Relaxed structures from a DFT study of these cases:
- a 2-atom Ni cluster on bare InP(110)
- a single Ni adatom on bare InP(110)
- a 3-atom Ni cluster on bare InP(110)

They can include metastable forms and reference structures, such as a clean host or a free molecule. Learned potentials proposed many of the starting structures, and made any amorphous part.

A slab (In30NiP30), relaxed in r2SCAN+rVV10 with the first 24 atoms held:
61
Lattice="12.4857 0 0 0 11.7716 0 0 0 27.3" pbc="T T F"
P 2.081 1.657 2.001
P 6.243 1.657 2.001
P 10.405 1.657 2.001
P 2.081 7.543 2.001
P 6.243 7.543 2.001
P 10.405 7.543 2.001
In 0 0.414 2.651
In 4.162 0.414 2.651
In 8.324 0.414 2.651
In 0 6.3 2.651
In 4.162 6.3 2.651
In 8.324 6.3 2.651
In 2.081 2.927 4.232
In 6.243 2.927 4.232
In 10.405 2.927 4.232
In 2.081 8.813 4.232
In 6.243 8.813 4.232
In 10.405 8.813 4.232
P 0 4.406 4.312
P 4.162 4.406 4.312
P 8.324 4.406 4.312
P 0 10.292 4.312
P 4.162 10.292 4.312
P 8.324 10.292 4.312
In 0.003 -0.001 6.399
In 8.326 0.024 6.388
P 2.085 1.502 6.397
P 6.237 1.515 6.398
P 10.417 1.514 6.397
In 0.015 5.892 6.392
In 4.152 5.893 6.391
In 8.327 5.886 6.396
P 2.084 7.398 6.365
P 6.246 7.385 6.394
P 10.409 7.385 6.395
In 4.165 11.77 6.399
P 0.069 4.436 8.481
P 4.091 4.436 8.477
P 8.326 4.379 8.471
In 6.244 8.821 8.533
In 10.398 8.822 8.534
P 0.013 10.265 8.473
P 4.146 10.266 8.472
P 8.321 10.307 8.473
In 2.078 2.825 8.603
In 6.188 2.936 8.558
In 10.461 2.931 8.562
In 2.079 8.742 8.557
Ni 2.05 5.468 9.481
In 8.32 0.439 10.127
In 8.314 6.271 10.109
In 4.164 0.37 10.151
In 12.477 0.368 10.153
In 4.314 6.282 10.249
In 12.302 6.286 10.263
P 2.074 7.404 10.743
P 2.079 1.585 10.84
P 6.225 1.657 10.785
P 10.416 1.653 10.79
P 6.31 7.596 10.814
P 10.314 7.606 10.819

A slab (In30NiP30), relaxed in r2SCAN+rVV10 with the first 24 atoms held:
61
Lattice="12.4857 0 0 0 11.7716 0 0 0 27.3" pbc="T T F"
P 2.081 1.657 2.001
P 6.243 1.657 2.001
P 10.405 1.657 2.001
P 2.081 7.543 2.001
P 6.243 7.543 2.001
P 10.405 7.543 2.001
In 0 0.414 2.651
In 4.162 0.414 2.651
In 8.324 0.414 2.651
In 0 6.3 2.651
In 4.162 6.3 2.651
In 8.324 6.3 2.651
In 2.081 2.927 4.232
In 6.243 2.927 4.232
In 10.405 2.927 4.232
In 2.081 8.813 4.232
In 6.243 8.813 4.232
In 10.405 8.813 4.232
P 0 4.406 4.312
P 4.162 4.406 4.312
P 8.324 4.406 4.312
P 0 10.292 4.312
P 4.162 10.292 4.312
P 8.324 10.292 4.312
In 0.001 -0.001 6.402
In 4.149 0.003 6.398
In 8.324 0.02 6.385
P 2.075 1.515 6.405
P 6.237 1.501 6.383
P 10.413 1.514 6.402
In 0.013 5.894 6.395
In 4.162 5.894 6.385
In 8.333 5.887 6.396
P 2.089 7.393 6.367
P 6.251 7.386 6.392
P 10.409 7.392 6.397
P 4.163 4.383 8.439
In 6.255 2.908 8.54
P 8.359 4.385 8.476
P 0.034 4.474 8.502
In 6.205 8.815 8.537
In 10.361 8.838 8.528
P 4.119 10.271 8.47
P 8.284 10.307 8.466
P 12.48 10.261 8.479
In 2.079 2.879 8.598
In 10.476 2.916 8.58
In 2.055 8.733 8.562
Ni 1.752 5.496 9.544
In 0.007 0.377 10.148
In 4.167 0.382 10.14
In 8.325 0.422 10.137
In 8.215 6.278 10.112
In 4.198 6.222 10.181
In 12.131 6.351 10.34
P 2.088 1.607 10.824
P 10.42 1.636 10.803
P 6.237 1.654 10.78
P 2.018 7.393 10.75
P 6.187 7.56 10.796
P 10.165 7.684 10.845

A slab (In30NiP30), relaxed in r2SCAN+rVV10 with the first 24 atoms held:
61
Lattice="12.4857 0 0 0 11.7716 0 0 0 27.3" pbc="T T F"
P 2.081 1.657 2.001
P 6.243 1.657 2.001
P 10.405 1.657 2.001
P 2.081 7.543 2.001
P 6.243 7.543 2.001
P 10.405 7.543 2.001
In 0 0.414 2.651
In 4.162 0.414 2.651
In 8.324 0.414 2.651
In 0 6.3 2.651
In 4.162 6.3 2.651
In 8.324 6.3 2.651
In 2.081 2.927 4.232
In 6.243 2.927 4.232
In 10.405 2.927 4.232
In 2.081 8.813 4.232
In 6.243 8.813 4.232
In 10.405 8.813 4.232
P 0 4.406 4.312
P 4.162 4.406 4.312
P 8.324 4.406 4.312
P 0 10.292 4.312
P 4.162 10.292 4.312
P 8.324 10.292 4.312
In 0.02 0.015 6.395
In 4.151 0.013 6.395
In 8.327 0.02 6.387
P 2.086 1.545 6.426
P 6.232 1.503 6.388
P 10.424 1.502 6.387
In 0.024 5.878 6.404
In 4.141 5.878 6.405
In 8.326 5.895 6.387
P 2.083 7.405 6.397
P 6.232 7.362 6.355
P 10.42 7.363 6.355
P 8.323 4.311 8.382
In 6.231 8.804 8.449
In 10.415 8.806 8.448
In 6.197 2.914 8.546
In 10.447 2.912 8.546
P 4.174 4.48 8.539
P 12.472 4.477 8.537
P 4.173 10.294 8.481
P 12.475 10.295 8.48
P 8.322 10.367 8.514
In 2.08 2.993 8.601
In 2.081 8.833 8.554
Ni 8.322 8.666 9.921
In 4.17 0.422 10.144
In 12.469 0.422 10.146
In 8.319 6.044 10.146
In 8.318 0.481 10.18
In 12.405 6.45 10.17
In 4.235 6.452 10.172
P 2.078 1.647 10.787
P 6.218 1.706 10.811
P 10.421 1.706 10.81
P 2.079 7.618 10.803
P 6.439 7.573 10.832
P 10.203 7.575 10.826

A slab (In30NiP30), relaxed in PBEsol with the first 24 atoms held:
61
Lattice="12.4857 0 0 0 11.7716 0 0 0 27.3" pbc="T T F"
P 2.081 1.657 2.001
P 6.243 1.657 2.001
P 10.405 1.657 2.001
P 2.081 7.543 2.001
P 6.243 7.543 2.001
P 10.405 7.543 2.001
In 0 0.414 2.651
In 4.162 0.414 2.651
In 8.324 0.414 2.651
In 0 6.3 2.651
In 4.162 6.3 2.651
In 8.324 6.3 2.651
In 2.081 2.927 4.232
In 6.243 2.927 4.232
In 10.405 2.927 4.232
In 2.081 8.813 4.232
In 6.243 8.813 4.232
In 10.405 8.813 4.232
P 0 4.406 4.312
P 4.162 4.406 4.312
P 8.324 4.406 4.312
P 0 10.292 4.312
P 4.162 10.292 4.312
P 8.324 10.292 4.312
In -0.001 0.006 6.393
In 4.147 0.009 6.39
In 8.324 0.027 6.376
P 2.072 1.517 6.398
P 6.235 1.501 6.375
P 10.412 1.517 6.397
In 0.012 5.904 6.384
In 4.161 5.9 6.376
In 8.332 5.894 6.387
P 2.088 7.394 6.36
P 6.248 7.387 6.385
P 10.407 7.393 6.389
P 4.165 4.378 8.42
In 6.258 2.91 8.525
P 8.361 4.383 8.457
P 0.038 4.479 8.486
In 2.055 8.734 8.549
In 6.204 8.819 8.521
In 10.36 8.843 8.511
P 4.116 10.268 8.454
P 8.283 10.307 8.451
P 12.481 10.26 8.463
In 2.081 2.883 8.585
In 10.48 2.921 8.566
Ni 1.756 5.507 9.507
In 0.01 0.389 10.109
In 4.169 0.395 10.101
In 8.329 0.436 10.098
In 4.2 6.233 10.137
In 8.213 6.29 10.07
In 12.129 6.372 10.294
P 2.018 7.389 10.733
P 2.09 1.612 10.805
P 10.424 1.641 10.783
P 6.239 1.658 10.761
P 6.186 7.564 10.776
P 10.159 7.69 10.824

A slab (In30NiP30), relaxed in rev-vdW-DF2 with the first 24 atoms held:
61
Lattice="12.4857 0 0 0 11.7716 0 0 0 27.3" pbc="T T F"
P 2.081 1.657 2.001
P 6.243 1.657 2.001
P 10.405 1.657 2.001
P 2.081 7.543 2.001
P 6.243 7.543 2.001
P 10.405 7.543 2.001
In 0 0.414 2.651
In 4.162 0.414 2.651
In 8.324 0.414 2.651
In 0 6.3 2.651
In 4.162 6.3 2.651
In 8.324 6.3 2.651
In 2.081 2.927 4.232
In 6.243 2.927 4.232
In 10.405 2.927 4.232
In 2.081 8.813 4.232
In 6.243 8.813 4.232
In 10.405 8.813 4.232
P 0 4.406 4.312
P 4.162 4.406 4.312
P 8.324 4.406 4.312
P 0 10.292 4.312
P 4.162 10.292 4.312
P 8.324 10.292 4.312
In 8.325 0.018 6.414
P 2.068 1.524 6.435
P 6.233 1.505 6.41
P 10.413 1.528 6.437
In 0.011 5.89 6.424
In 4.159 5.888 6.414
In 8.33 5.882 6.425
P 2.085 7.401 6.397
P 6.246 7.393 6.422
P 10.405 7.398 6.424
In 4.143 11.769 6.43
In 12.484 11.766 6.432
P 4.173 4.381 8.489
P 8.367 4.386 8.527
P 4.109 10.269 8.525
P 8.281 10.313 8.521
P 12.484 10.262 8.533
In 6.264 2.888 8.601
In 10.493 2.908 8.648
P 0.044 4.505 8.573
In 2.052 8.703 8.632
In 6.201 8.801 8.598
In 10.36 8.827 8.586
In 2.083 2.871 8.661
Ni 1.753 5.516 9.663
In 0.015 0.365 10.249
In 4.171 0.37 10.24
In 8.333 0.415 10.239
In 8.209 6.268 10.205
In 4.208 6.197 10.29
In 12.114 6.368 10.48
P 2.093 1.635 10.933
P 6.24 1.677 10.89
P 10.43 1.661 10.915
P 2.024 7.419 10.885
P 6.183 7.583 10.906
P 10.139 7.726 10.954

A slab (In30Ni2P30), relaxed in r2SCAN+rVV10 with the first 24 atoms held:
62
Lattice="12.4857 0 0 0 11.7716 0 0 0 27.3" pbc="T T F"
P 2.081 1.657 2.001
P 6.243 1.657 2.001
P 10.405 1.657 2.001
P 2.081 7.543 2.001
P 6.243 7.543 2.001
P 10.405 7.543 2.001
In 0 0.414 2.651
In 4.162 0.414 2.651
In 8.324 0.414 2.651
In 0 6.3 2.651
In 4.162 6.3 2.651
In 8.324 6.3 2.651
In 2.081 2.927 4.232
In 6.243 2.927 4.232
In 10.405 2.927 4.232
In 2.081 8.813 4.232
In 6.243 8.813 4.232
In 10.405 8.813 4.232
P 0 4.406 4.312
P 4.162 4.406 4.312
P 8.324 4.406 4.312
P 0 10.292 4.312
P 4.162 10.292 4.312
P 8.324 10.292 4.312
P 2.088 1.489 6.326
P 2.069 7.287 6.324
In 4.2 0.037 6.381
In 12.484 0.019 6.406
P 6.277 1.521 6.372
P 10.399 1.522 6.405
In 4.188 5.826 6.418
In 12.434 5.831 6.419
In 8.299 5.896 6.406
P 6.215 7.399 6.402
P 10.409 7.397 6.415
In 8.335 11.77 6.405
In 2.046 2.776 8.534
In 10.298 2.967 8.55
P 4.11 4.313 8.485
P 12.469 4.339 8.505
P 8.201 4.412 8.49
In 2.154 8.58 8.458
In 6.263 8.854 8.537
P 8.406 10.277 8.488
In 6.162 2.784 8.626
In 10.529 8.83 8.573
P 0.093 10.457 8.592
P 4.299 10.526 8.574
Ni 2.247 10.916 9.152
Ni 4.145 0.296 10.066
In 4.219 6.198 10.122
In 12.456 6.242 10.148
In 8.332 6.328 10.123
In 8.137 0.402 10.152
In 12.115 0.558 10.304
P 2.103 0.997 10.396
P 5.914 1.344 10.717
P 2.119 7.437 10.769
P 10.425 7.549 10.805
P 6.219 7.555 10.779
P 10.086 1.838 10.864
In 3.745 10.017 11.676

A slab (In30Ni2P30), relaxed in PBEsol with the first 24 atoms held:
62
Lattice="12.4857 0 0 0 11.7716 0 0 0 27.3" pbc="T T F"
P 2.081 1.657 2.001
P 6.243 1.657 2.001
P 10.405 1.657 2.001
P 2.081 7.543 2.001
P 6.243 7.543 2.001
P 10.405 7.543 2.001
In 0 0.414 2.651
In 4.162 0.414 2.651
In 8.324 0.414 2.651
In 0 6.3 2.651
In 4.162 6.3 2.651
In 8.324 6.3 2.651
In 2.081 2.927 4.232
In 6.243 2.927 4.232
In 10.405 2.927 4.232
In 2.081 8.813 4.232
In 6.243 8.813 4.232
In 10.405 8.813 4.232
P 0 4.406 4.312
P 4.162 4.406 4.312
P 8.324 4.406 4.312
P 0 10.292 4.312
P 4.162 10.292 4.312
P 8.324 10.292 4.312
P 2.089 1.493 6.319
P 2.064 7.265 6.299
In 0 0.026 6.402
In 8.339 0.006 6.397
In 4.202 0.056 6.357
P 6.282 1.527 6.368
P 10.4 1.528 6.402
In 4.19 5.824 6.414
In 12.424 5.826 6.415
In 8.302 5.904 6.398
P 6.215 7.398 6.392
P 10.41 7.402 6.411
In 2.157 8.559 8.421
In 2.042 2.757 8.536
In 10.288 2.98 8.542
P 4.104 4.304 8.473
P 12.471 4.333 8.498
P 8.191 4.421 8.481
In 6.277 8.858 8.512
P 8.419 10.282 8.477
P 4.312 10.53 8.533
In 6.16 2.784 8.621
In 10.555 8.846 8.559
P 0.115 10.493 8.601
Ni 2.26 10.887 9.119
Ni 4.144 0.272 10.053
In 8.123 0.421 10.118
In 4.215 6.209 10.081
In 12.45 6.262 10.11
In 8.332 6.36 10.087
In 12.081 0.602 10.289
P 2.103 0.941 10.365
P 5.887 1.336 10.706
P 2.122 7.452 10.747
P 6.203 7.575 10.758
P 10.426 7.568 10.79
P 10.048 1.873 10.86
In 3.831 9.886 11.546

A slab (In30Ni2P30), relaxed in rev-vdW-DF2 with the first 24 atoms held:
62
Lattice="12.4857 0 0 0 11.7716 0 0 0 27.3" pbc="T T F"
P 2.081 1.657 2.001
P 6.243 1.657 2.001
P 10.405 1.657 2.001
P 2.081 7.543 2.001
P 6.243 7.543 2.001
P 10.405 7.543 2.001
In 0 0.414 2.651
In 4.162 0.414 2.651
In 8.324 0.414 2.651
In 0 6.3 2.651
In 4.162 6.3 2.651
In 8.324 6.3 2.651
In 2.081 2.927 4.232
In 6.243 2.927 4.232
In 10.405 2.927 4.232
In 2.081 8.813 4.232
In 6.243 8.813 4.232
In 10.405 8.813 4.232
P 0 4.406 4.312
P 4.162 4.406 4.312
P 8.324 4.406 4.312
P 0 10.292 4.312
P 4.162 10.292 4.312
P 8.324 10.292 4.312
P 2.066 7.283 6.344
In -0.001 0.009 6.445
In 4.201 0.028 6.41
P 2.089 1.495 6.354
P 6.279 1.529 6.402
P 10.399 1.529 6.433
In 4.189 5.816 6.449
In 12.427 5.822 6.449
In 8.304 5.897 6.433
P 6.216 7.407 6.428
P 10.411 7.414 6.449
In 8.336 11.761 6.438
P 4.105 4.303 8.532
P 8.193 4.424 8.539
In 2.165 8.544 8.514
In 2.037 2.745 8.603
In 10.289 2.959 8.606
P 12.467 4.339 8.558
In 6.282 8.827 8.601
In 10.554 8.823 8.646
P 8.418 10.286 8.554
P 4.322 10.525 8.628
In 6.163 2.766 8.688
P 0.105 10.5 8.682
Ni 2.264 10.888 9.229
Ni 4.162 0.286 10.164
In 4.216 6.17 10.218
In 8.342 6.318 10.229
In 8.124 0.405 10.262
In 12.453 6.225 10.254
In 12.067 0.585 10.447
P 2.106 0.955 10.485
P 5.894 1.383 10.843
P 2.122 7.447 10.876
P 6.213 7.565 10.888
P 10.43 7.575 10.926
P 10.04 1.917 10.983
In 3.856 9.977 11.802

A slab (In30Ni3P30), relaxed in r2SCAN+rVV10 with the first 24 atoms held:
63
Lattice="12.4857 0 0 0 11.7716 0 0 0 27.3" pbc="T T F"
P 2.081 1.657 2.001
P 6.243 1.657 2.001
P 10.405 1.657 2.001
P 2.081 7.543 2.001
P 6.243 7.543 2.001
P 10.405 7.543 2.001
In 0 0.414 2.651
In 4.162 0.414 2.651
In 8.324 0.414 2.651
In 0 6.3 2.651
In 4.162 6.3 2.651
In 8.324 6.3 2.651
In 2.081 2.927 4.232
In 6.243 2.927 4.232
In 10.405 2.927 4.232
In 2.081 8.813 4.232
In 6.243 8.813 4.232
In 10.405 8.813 4.232
P 0 4.406 4.312
P 4.162 4.406 4.312
P 8.324 4.406 4.312
P 0 10.292 4.312
P 4.162 10.292 4.312
P 8.324 10.292 4.312
In 0.006 0.008 6.397
In 4.161 0.026 6.39
In 8.318 0.008 6.397
P 2.073 1.51 6.354
P 6.25 1.51 6.354
P 10.405 1.509 6.409
In 4.162 5.836 6.411
In 8.339 5.872 6.416
In 12.47 5.871 6.416
P 2.092 7.355 6.376
P 6.231 7.355 6.377
P 10.405 7.404 6.422
In 10.405 2.968 8.538
P 4.163 4.32 8.473
P 0.049 4.382 8.51
P 8.276 4.381 8.509
In 2.17 8.678 8.535
In 6.156 8.675 8.538
P 0.073 10.319 8.496
P 8.252 10.318 8.495
In 2.104 2.794 8.582
In 6.22 2.793 8.582
In 10.406 8.832 8.594
P 4.16 10.565 8.633
Ni 2.078 11.124 9.332
Ni 6.238 11.118 9.328
Ni 4.161 0.327 10.179
In 4.165 6.163 10.156
In 8.343 6.284 10.162
In 12.471 6.288 10.162
In 8.422 0.426 10.255
In 12.388 0.43 10.259
P 2.265 1.265 10.632
P 6.06 1.261 10.631
P 2.128 7.475 10.816
P 6.201 7.472 10.818
P 10.406 7.552 10.828
P 10.403 1.771 10.859
In 4.152 9.988 11.731

A slab (In30Ni3P30), relaxed in PBEsol with the first 24 atoms held:
63
Lattice="12.4857 0 0 0 11.7716 0 0 0 27.3" pbc="T T F"
P 2.081 1.657 2.001
P 6.243 1.657 2.001
P 10.405 1.657 2.001
P 2.081 7.543 2.001
P 6.243 7.543 2.001
P 10.405 7.543 2.001
In 0 0.414 2.651
In 4.162 0.414 2.651
In 8.324 0.414 2.651
In 0 6.3 2.651
In 4.162 6.3 2.651
In 8.324 6.3 2.651
In 2.081 2.927 4.232
In 6.243 2.927 4.232
In 10.405 2.927 4.232
In 2.081 8.813 4.232
In 6.243 8.813 4.232
In 10.405 8.813 4.232
P 0 4.406 4.312
P 4.162 4.406 4.312
P 8.324 4.406 4.312
P 0 10.292 4.312
P 4.162 10.292 4.312
P 8.324 10.292 4.312
P 2.066 1.516 6.346
P 6.257 1.516 6.346
In 0.005 0.01 6.393
In 8.319 0.01 6.393
In 4.162 0.054 6.362
P 10.405 1.512 6.405
In 4.162 5.838 6.408
In 8.343 5.873 6.409
In 12.467 5.873 6.409
P 2.092 7.354 6.371
P 6.232 7.353 6.37
P 10.405 7.401 6.414
In 10.405 2.978 8.524
P 4.162 4.307 8.462
P 0.052 4.386 8.505
P 8.273 4.385 8.504
In 2.149 8.68 8.519
In 6.174 8.678 8.518
P 0.078 10.331 8.501
P 8.245 10.33 8.5
In 2.096 2.789 8.572
In 6.228 2.789 8.573
In 10.405 8.84 8.569
P 4.162 10.623 8.619
Ni 2.103 11.135 9.235
Ni 6.221 11.131 9.239
In 4.162 6.172 10.11
In 8.352 6.301 10.142
In 12.459 6.302 10.142
Ni 4.162 0.294 10.223
In 8.434 0.449 10.219
In 12.379 0.451 10.22
P 2.268 1.21 10.593
P 6.058 1.208 10.592
P 10.405 1.791 10.844
P 2.134 7.483 10.799
P 6.191 7.482 10.798
P 10.405 7.572 10.816
In 4.165 9.8 11.603

A slab (In30Ni3P30), relaxed in rev-vdW-DF2 with the first 24 atoms held:
63
Lattice="12.4857 0 0 0 11.7716 0 0 0 27.3" pbc="T T F"
P 2.081 1.657 2.001
P 6.243 1.657 2.001
P 10.405 1.657 2.001
P 2.081 7.543 2.001
P 6.243 7.543 2.001
P 10.405 7.543 2.001
In 0 0.414 2.651
In 4.162 0.414 2.651
In 8.324 0.414 2.651
In 0 6.3 2.651
In 4.162 6.3 2.651
In 8.324 6.3 2.651
In 2.081 2.927 4.232
In 6.243 2.927 4.232
In 10.405 2.927 4.232
In 2.081 8.813 4.232
In 6.243 8.813 4.232
In 10.405 8.813 4.232
P 0 4.406 4.312
P 4.162 4.406 4.312
P 8.324 4.406 4.312
P 0 10.292 4.312
P 4.162 10.292 4.312
P 8.324 10.292 4.312
In 4.162 0.02 6.423
P 2.071 1.515 6.38
P 6.253 1.515 6.38
P 10.405 1.511 6.438
In 4.162 5.838 6.441
In 8.341 5.869 6.445
In 12.469 5.869 6.446
P 2.092 7.375 6.418
P 6.232 7.375 6.418
In 0.006 11.766 6.431
In 8.318 11.767 6.431
P 10.405 7.41 6.451
P 4.162 4.313 8.519
In 2.094 2.778 8.633
In 6.23 2.778 8.633
In 10.405 2.954 8.592
P 0.048 4.387 8.566
P 8.276 4.386 8.565
In 2.153 8.66 8.623
In 6.17 8.659 8.623
P 0.075 10.336 8.576
P 8.249 10.335 8.575
In 10.405 8.804 8.661
P 4.162 10.625 8.737
Ni 2.092 11.144 9.409
Ni 6.232 11.143 9.409
In 4.162 6.138 10.249
Ni 4.163 0.353 10.326
In 8.353 6.244 10.3
In 12.457 6.245 10.301
In 8.45 0.413 10.377
In 12.36 0.415 10.379
P 2.264 1.271 10.734
P 6.061 1.27 10.734
P 2.124 7.473 10.933
P 6.2 7.472 10.933
P 10.405 1.822 10.979
P 10.405 7.566 10.954
In 4.16 9.951 11.885
